Relaxed surfaces of Zn16ZrGe15As8P24 (P1)

Miller indices refer to the conventional cell with roughly a = 12.1 Å, b = 12.3 Å, c = 11.0 Å, alpha = 116.7°, beta = 63.2°, gamma = 101.7°. A slab's termination, or an adsorbate's site, needn't be the most stable one. Unless it was free, the lattice is the bulk crystal's, which may come from another functional.

A (01-1) slab (16 As, 30 Ge, 48 P, 32 Zn and 2 Zr atoms), relaxed in r2SCAN with the first 72 atoms held:
128
Lattice="12.2072 0 0 2.4847 12.0561 0 0 0 33.0041" pbc="T T F"
P 10.98 0.213 12.032
Zn 0.58 1.745 11.968
As 8.626 3.265 11.971
Zn 10.51 4.796 12.016
P 3.727 9.272 12.018
Ge 5.562 10.721 11.996
P 6.19 6.232 12.066
Ge 8 7.733 12.056
As 2.472 0.715 13.132
Zn 4.357 2.284 13.092
P 9.835 6.758 13.136
Ge 11.668 8.213 13.13
P 7.382 9.744 13.112
Zn 9.178 11.291 13.051
P 12.283 3.732 13.167
Ge 1.893 5.216 13.177
P 6.228 1.298 14.142
Ge 8.029 2.75 14.247
P 13.488 7.219 14.238
Zn 3.065 8.777 14.229
P 3.728 4.235 14.256
Ge 5.569 5.683 14.26
As 11.037 10.252 14.277
Zn 12.903 11.822 14.285
Zn 9.17 6.271 15.35
Ge 1.797 0.164 15.401
P 9.815 1.751 15.389
Ge 11.665 3.184 15.371
P 7.389 4.713 15.37
As 4.964 7.74 15.384
Zn 6.857 9.284 15.388
P 2.471 10.75 15.403
Zr 5.581 0.61 16.466
P 1.275 2.19 16.474
Zn 3.072 3.752 16.477
As 11.07 5.24 16.507
Zn 12.989 6.759 16.511
P 8.656 8.256 16.541
P 6.037 11.206 16.497
Ge 10.522 9.686 16.584
Zn 9.218 1.239 17.619
Zn 6.87 4.296 17.65
P 12.349 8.71 17.641
Ge 14.147 10.204 17.627
As 4.951 2.77 17.721
P 2.561 5.731 17.667
Ge 4.376 7.221 17.678
P 9.998 11.645 17.702
Ge 8.043 7.715 18.74
P 3.752 9.218 18.746
As 11.11 0.213 18.774
Zn 0.797 1.76 18.757
P 8.654 3.223 18.796
Ge 10.474 4.708 18.798
P 6.212 6.261 18.764
Zn 5.524 10.768 18.755
P 9.858 6.725 19.842
P 2.566 0.722 19.937
P 12.328 3.733 19.856
Ge 1.95 5.197 19.873
Zn 11.659 8.269 19.854
As 7.455 9.768 19.892
Ge 4.364 2.233 19.985
Zn 9.372 11.296 19.957
P 6.21 1.231 21.025
Ge 8.045 2.68 21.003
P 3.741 4.228 21.039
Zn 5.548 5.76 20.975
As 13.594 7.28 20.978
Zn 3.271 8.811 21.023
P 11.158 10.247 21.073
Ge 12.968 11.749 21.063
As 5.596 1.676 7.455
P 4.277 3.667 7.605
Zn 7.904 2.363 8.063
Ge 5.685 5.417 8.213
Ge 11.767 3.318 8.278
Ge 9.492 6.256 8.281
P 4.762 7.465 8.435
As 13.917 11.365 8.501
P 10.132 1.46 8.749
P 7.747 4.652 8.673
Zn 6.458 8.901 9.047
Zn 1.481 0.166 9.116
Ge 5.377 0.764 9.728
Ge 3.164 3.576 9.745
P 11 5.104 9.72
As 8.626 8.126 9.723
P 6.041 11.187 9.729
P 1.214 2.35 9.751
Zn 12.695 6.549 10.14
Zn 10.339 9.712 10.206
Zn 6.718 4.246 10.847
Zn 4.456 7.322 10.837
Ge 14.071 10.382 10.843
P 9.774 11.846 10.783
Ge 9.219 1.171 10.889
P 4.915 2.683 10.941
As 2.613 5.712 10.859
P 12.329 8.754 10.91
Zn 11.896 3.309 21.978
Zn 9.329 6.211 22.08
P 5.054 7.784 22.147
P 2.674 10.848 22.077
Ge 2.058 0.266 22.232
P 9.908 1.727 22.184
As 7.419 4.707 22.153
Ge 6.836 9.356 22.202
P 8.749 8.288 23.084
Zn 5.608 0.689 23.345
P 11.122 5.239 23.301
Ge 13 6.663 23.25
Ge 10.567 9.788 23.333
Zn 3.271 3.66 23.371
P 6.207 11.22 23.437
As 1.217 2.139 23.586
Zn 13.768 9.846 23.743
Ge 4.464 6.711 24.1
Zn 8.648 1.175 24.198
Zr 10.943 3.014 24.414
Ge 6.648 3.936 24.369
P 12.183 8.491 24.535
P 4.897 2.552 24.612
P 2.507 5.732 24.551
Zn 7.64 7.263 24.723
As 9.76 11.473 24.791
P 8.706 3.255 25.335
P 6.046 5.958 25.591

A (1-11) slab (16 As, 30 Ge, 48 P, 32 Zn and 2 Zr atoms), relaxed in r2SCAN with the first 64 atoms held:
128
Lattice="12.2333 0 0 -2.4868 12.0557 0 0 0 31.9872" pbc="T T F"
Zn 4.111 5.228 11.985
Zn 1.652 2.254 12.068
P -0.168 3.739 12.051
P 2.277 6.734 12.102
Ge 6.591 8.209 12.051
As 4.722 9.755 12.066
P 9.709 0.617 12.21
Ge 8.999 11.188 12.156
P 5.952 1.215 13.193
Zn 10.237 2.727 13.16
P 8.386 4.213 13.22
Ge 0.469 5.685 13.185
As -1.394 7.234 13.183
Ge 2.858 8.711 13.221
P 1.057 10.217 13.167
Zn 5.306 11.799 13.289
Zn 4.095 0.201 14.238
P 2.232 1.667 14.276
Ge 6.579 3.172 14.309
As 4.711 4.713 14.301
Ge 8.974 6.195 14.336
P 7.179 7.714 14.264
P 9.622 10.716 14.346
Zn -0.761 9.28 14.368
Ge 0.46 0.646 15.434
Ge 2.823 3.632 15.384
P 1.059 5.187 15.4
Zn 5.342 6.8 15.425
P 3.471 8.235 15.433
Zn 7.729 9.743 15.364
As 10.843 2.216 15.47
P 5.886 11.238 15.499
P 7.155 2.689 16.534
P 9.612 5.733 16.546
Zn 1.606 7.233 16.488
Ge 8.958 1.178 16.597
Zn -0.765 4.282 16.619
P -0.221 8.729 16.596
Ge 4.083 10.189 16.572
As 2.223 11.737 16.556
P 3.387 3.096 17.554
Zn 7.754 4.73 17.581
P 5.999 6.335 17.645
P 1.031 0.152 17.656
Zn 5.32 1.742 17.717
Ge 10.202 7.696 17.682
As 8.371 9.286 17.68
Ge 0.355 10.712 17.714
Zn 1.565 2.177 18.731
P 9.57 0.706 18.809
Zr 4.13 5.128 18.805
As 2.125 6.745 18.841
Ge 6.511 8.264 18.82
P 4.66 9.714 18.791
P -0.246 3.716 18.857
Zn 8.95 11.324 18.864
Ge 10.181 2.665 19.933
As 8.294 4.186 19.916
P 10.721 7.203 19.917
P 0.958 10.255 19.927
Zn 5.218 11.754 19.853
P 5.873 1.199 19.959
Ge 0.287 5.708 19.983
Zn 2.813 8.808 19.976
P 2.5 2.405 7.073
As 7.233 8.088 7.542
P 4.67 5.369 7.592
Ge -1.166 9.547 7.761
Zn 0.474 1.731 7.977
P 6.109 11.666 7.956
Ge 9.424 7.34 8.097
Zn 3.57 0.939 8.307
P 10.795 2.976 8.328
Zn 6.236 3.967 8.396
As 1.175 5.652 8.526
Ge 2.984 4.062 8.657
P -2.365 11.547 8.785
Zn 7.663 10.137 8.876
Ge 5.492 7.103 8.992
Zn 4.299 10.902 9.037
Zr 9.838 0.986 9.556
As 7.451 2.604 9.835
Ge -0.597 4.541 9.791
P 3.934 8.759 9.776
P -0.115 8.85 9.791
P 9.689 5.878 9.87
Zn 1.848 7.504 9.943
P 2.295 11.914 9.879
As 1.035 0.098 10.842
P 3.506 3.271 10.883
Zn 10.265 7.896 10.936
Ge 5.41 1.871 10.988
Zn 7.902 4.77 10.971
P 6.057 6.224 11.04
P 8.35 9.3 10.993
Ge 0.544 10.686 10.951
Ge 4.065 0.156 21.042
As 2.204 1.716 20.962
Zn 8.867 6.282 20.999
P 7.039 7.773 21.013
Zn -0.911 9.25 20.994
Ge 6.396 3.177 21.115
P 9.502 10.764 21.15
P 4.631 4.671 21.29
P 10.787 2.109 22.147
Zn 5.158 6.855 22.132
Ge 7.614 9.748 22.133
P 1.072 5.331 22.163
P 3.277 8.263 22.218
As 5.656 11.168 22.244
Ge 0.462 0.674 22.287
Zn 2.738 3.617 22.42
Zn -0.78 4.207 22.788
Zn 8.73 1.329 22.927
P 2.266 11.662 23.211
P 9.631 5.578 23.28
P 6.921 2.8 23.432
As -0.243 8.758 23.384
Ge 1.737 7.092 23.659
Ge 3.957 10.005 23.722
Ge 7.481 5.067 23.817
Ge 9.914 7.749 23.848
Zn 4.702 1.846 23.968
Zn 0.106 11.12 23.965
P 7.901 8.71 24.355
P 1.265 0.88 24.504
As 6.302 6.986 24.515
P 2.647 2.642 24.586

A (101) slab (16 As, 30 Ge, 48 P, 32 Zn and 2 Zr atoms), relaxed in r2SCAN with the first 64 atoms held:
128
Lattice="12.2333 0 0 2.5228 12.0658 0 0 0 31.9865" pbc="T T F"
P 5.91 1.243 11.869
P 3.581 4.242 11.989
Ge 11.497 5.707 12.03
As 13.362 7.259 12.035
Ge 9.114 8.753 12.006
Zn 6.61 11.818 11.969
Zn 1.758 2.73 12.129
P 10.918 10.252 12.06
Zn 10.277 2.312 13.103
P 9.702 6.774 13.114
Ge 2.993 11.249 13.135
P 2.277 0.685 13.2
P 12.135 3.753 13.161
Zn 7.864 5.299 13.208
Ge 5.381 8.216 13.161
As 7.245 9.773 13.168
Zr 6.653 1.666 14.217
Zn 4.129 4.796 14.239
P 3.58 9.261 14.246
As 10.817 0.21 14.256
P 8.522 3.336 14.342
P 5.994 6.251 14.282
Zn 1.762 7.741 14.349
Ge 11.522 10.662 14.295
Ge 2.81 1.176 15.435
As 4.648 2.718 15.446
Ge 12.724 4.216 15.381
P 2.301 5.714 15.426
Zn 10.251 7.308 15.359
P 12.144 8.716 15.405
P 9.745 11.613 15.437
Zn 7.829 10.226 15.506
P 1.01 2.222 16.505
Ge 6.606 6.706 16.497
Zn 4.131 9.824 16.481
P 5.988 11.279 16.539
Zn 11.399 0.744 16.562
Ge 9.034 3.747 16.563
As 10.894 5.278 16.564
P 8.409 8.205 16.563
Zn 7.75 0.247 17.643
P 7.183 4.736 17.624
Ge 2.878 6.204 17.649
As 4.745 7.751 17.64
Ge 12.729 9.23 17.61
P 2.268 10.774 17.598
P 9.578 1.748 17.657
Zn 5.336 3.249 17.739
Zn 1.624 2.79 18.722
P 13.301 7.245 18.724
Ge 6.615 11.753 18.741
P 5.899 1.193 18.789
P 3.481 4.25 18.785
Ge 8.994 8.718 18.782
As 10.879 10.25 18.803
Zn 11.473 5.756 18.872
Ge 2.859 11.259 19.801
As 2.225 0.721 19.883
Ge 10.215 2.202 19.863
P 12.024 3.708 19.922
Zn 7.741 5.306 19.852
P 9.606 6.756 19.906
Zn 5.356 8.26 19.95
P 7.191 9.774 19.865
As 4.325 8.755 7.327
P 5.694 6.9 7.394
P 9.137 2.583 7.566
P 10.485 0.786 7.667
Zn 4.463 5.07 8.001
Zn 6.938 1.892 8.051
Ge 2.226 8.018 8.092
Ge 11.65 11.024 8.123
Ge 3.016 1.028 8.167
Ge 7.597 10.031 8.341
P 4.827 2.801 8.561
P 12.288 8.831 8.551
P 2.34 5.793 8.733
As 9.484 11.627 8.68
Zn 10.438 7.432 9.131
Zn 12.852 4.294 9.158
Zn 6.572 6.822 9.611
As 1.313 2.124 9.75
Ge 9.137 3.544 9.742
P 6.095 11.306 9.723
P 10.859 5.21 9.802
P 8.432 8.315 9.8
Zn 4.279 9.789 9.796
Ge 11.513 0.814 9.866
Ge 5.369 3.239 10.793
As 7.271 4.754 10.807
Ge 3.032 6.233 10.945
Zn 12.772 9.353 10.915
P 2.391 10.804 10.853
Zn 7.832 0.212 10.967
P 9.694 1.702 11.008
P 4.822 7.746 10.964
P 10.818 0.213 20.908
Zn 1.701 7.892 20.926
Ge 6.365 1.594 21
Ge 4.133 4.758 20.966
P 3.504 9.368 20.998
Zn 11.49 10.813 21.039
P 5.951 6.25 21.124
As 8.377 3.015 21.266
As 2.137 5.696 22.002
P 9.368 11.62 21.957
P 4.557 2.67 22.052
P 12.02 8.771 22.125
Ge 12.486 4.09 22.219
Ge 10.122 7.279 22.172
Zn 7.464 10.136 22.219
Zn 2.552 1.174 22.343
Zn 11.482 1.017 23.04
P 9.262 2.152 23.3
P 11.016 5.508 23.393
Ge 6.561 6.764 23.432
As 8.424 8.315 23.536
Zr 4.072 9.979 23.461
P 5.997 11.421 23.5
Ge 8.287 0.09 23.569
P 0.985 2.427 23.579
Zn 5.826 3.636 23.66
Zn 3.284 6.658 23.765
Zn 9.046 4.469 23.946
Ge 12.45 10.241 23.851
P 4.883 7.875 24.661
As 14.287 11.24 24.798
P 7.041 5.006 24.889

A (1-21) slab (16 As, 30 Ge, 48 P, 32 Zn and 2 Zr atoms), relaxed in r2SCAN with the first 49 atoms held:
128
Lattice="12.2333 0 0 4.7369 18.4055 0 0 0 27.6658" pbc="T T F"
Zn 5.514 0.112 11.897
P 14.588 11.66 11.937
P 9.702 16.21 11.927
As 12.242 2.434 11.962
Zn 12.852 4.8 11.97
P 7.287 7.079 12.001
Ge 7.82 9.367 12.011
Ge 15.225 13.912 11.976
Zn 9.097 5.674 12.642
Ge 1.869 1.091 12.733
P 8.564 3.382 12.693
As 3.593 8.006 12.695
Zn 4.175 10.373 12.678
P 10.909 12.644 12.726
Ge 11.497 14.919 12.732
P 5.994 17.236 12.693
P 4.869 4.428 13.428
Zn 12.76 11.318 13.399
As 7.234 13.609 13.426
Zn 7.864 15.979 13.387
Ge 10.374 2.105 13.474
Ge 5.48 6.688 13.453
P 14.535 18.234 13.467
P 12.232 9.013 13.6
As 6.157 0.844 14.141
Zn 16.362 16.876 14.103
Zn 6.736 3.201 14.179
P 13.405 5.421 14.191
P 8.475 10.015 14.166
Ge 9.102 12.268 14.185
P 15.815 14.559 14.153
Ge 14.009 7.691 14.279
Zn 3.004 4.059 14.832
P 2.446 1.76 14.901
As 9.731 6.397 14.9
P 4.755 10.939 14.891
Ge 5.345 13.195 14.898
P 12.135 15.596 14.886
Ge 12.724 17.863 14.919
Zn 10.316 8.778 14.969
Ge 4.297 0.509 15.635
P 10.977 2.787 15.629
Ge 11.601 5.04 15.642
P 6.067 7.338 15.635
Zn 6.618 9.641 15.573
P 8.522 16.657 15.551
As 13.366 12 15.665
Zn 13.992 14.365 15.658
Zn 10.277 15.225 16.279
As 12.101 5.334 7.354
P 8.419 6.257 7.946
P 1.228 1.925 8.032
As 3.554 11.024 8.078
Zn 12.678 7.304 8.45
Ge 1.417 4.007 8.658
P 12.09 12.038 8.688
P 4.954 7.541 8.759
P 9.66 2.819 8.882
Ge 10.148 5.062 8.897
As 7.153 16.786 8.866
Zn 9.033 8.094 8.961
Zn 4.29 13.041 8.986
Zn 2.639 0.756 9.394
Ge 5.048 9.623 9.404
P 8.487 13.253 9.449
P 15.798 17.759 9.46
Zn 11.579 1.647 9.631
As 6.064 3.934 9.555
Zn 12.729 13.916 9.618
Zn 6.765 6.319 9.74
Ge 13.911 11.051 9.717
P 13.502 8.739 9.972
Ge 8.596 15.35 10.093
Zn 3.179 7.292 10.346
As 9.581 9.829 10.423
Zn 10.381 12.244 10.399
Ge 7.986 2.747 10.479
P 2.485 5.009 10.471
Ge 5.311 16.752 10.471
P 4.863 14.396 10.662
P 7.485 0.538 10.815
P 10.914 5.862 11.032
Zn 6.766 12.956 11.089
Zn 14.208 17.829 11.099
Ge 4.342 3.745 11.227
P 6.035 10.675 11.222
P 3.693 1.473 11.326
As 13.405 15.411 11.272
Zr 11.456 8.253 11.359
P 9.728 12.937 16.288
Zn 0.61 1.504 16.448
Ge 2.963 10.566 16.405
P 7.145 3.836 16.456
Ge 7.833 6.089 16.469
P 2.431 8.294 16.458
As 4.589 17.534 16.482
Zn 8.952 2.453 16.658
P 8.722 0.13 17.038
Ge 11.401 11.52 17.113
P 5.854 13.791 17.114
As 3.635 4.727 17.156
Zn 4.326 7.064 17.18
P 10.79 9.252 17.246
Zr 6.646 16.177 17.227
Zn 12.593 7.759 17.417
P 4.807 1.297 17.795
As 7.462 10.469 17.776
Zn 7.911 12.818 17.77
P 12.012 5.516 17.887
P 14.557 14.863 17.946
Zn 6.679 0.083 17.967
Ge 1.581 4.062 18.115
Ge 5.528 3.538 18.244
Zn 3.898 13.104 18.194
Ge 15.141 17.315 18.312
Ge 5.453 9.677 18.628
As 11.034 16.222 18.645
P 7.83 6.941 18.715
P 3.453 10.877 18.691
Ge 12.479 14.419 18.743
Zn 2.817 0.659 18.833
P 0.94 2.032 18.797
Ge 9.08 9.06 19.012
P 5.701 7.483 19.152
P 11.326 12.541 19.385
Ge 8.992 15.363 19.41
P 7.24 16.78 19.631
P 9.226 13.141 19.835
